Relaxed crystal structures

CsBr3 (R-3m), relaxed in r2SCAN:
{"group": "R-3m", "cell": {"a": 6.515, "c": 12.467}, "sites": [["Cs", "3a", 0, 0, 0], ["Br", "3b", 0, 0, 0.5], ["Br", "6c", 0, 0, 0.2944]]}

CsIBr2 (R-3m), relaxed in r2SCAN:
{"group": "R-3m", "cell": {"a": 6.585, "c": 13.032}, "sites": [["Cs", "3a", 0, 0, 0], ["I", "3b", 0, 0, 0.5], ["Br", "6c", 0, 0, 0.2915]]}

NaBr3 (R-3m), relaxed in r2SCAN:
{"group": "R-3m", "cell": {"a": 4.533, "c": 23.785}, "sites": [["Na", "3a", 0, 0, 0], ["Br", "3b", 0, 0, 0.5], ["Br", "6c", 0, 0, 0.3926]]}

NaBrCl2 (R-3m), relaxed in r2SCAN:
{"group": "R-3m", "cell": {"a": 4.294, "c": 22.432}, "sites": [["Na", "3a", 0, 0, 0], ["Br", "3b", 0, 0, 0.5], ["Cl", "6c", 0, 0, 0.3927]]}

LiBrCl2 (R-3m), relaxed in r2SCAN:
{"group": "R-3m", "cell": {"a": 3.901, "c": 22.071}, "sites": [["Li", "3a", 0, 0, 0], ["Br", "3b", 0, 0, 0.5], ["Cl", "6c", 0, 0, 0.391]]}

NaIBr2 (R-3m), relaxed in r2SCANh:
{"group": "R-3m", "cell": {"a": 4.549, "c": 24.829}, "sites": [["Na", "3a", 0, 0, 0], ["I", "3b", 0, 0, 0.5], ["Br", "6c", 0, 0, 0.3907]]}
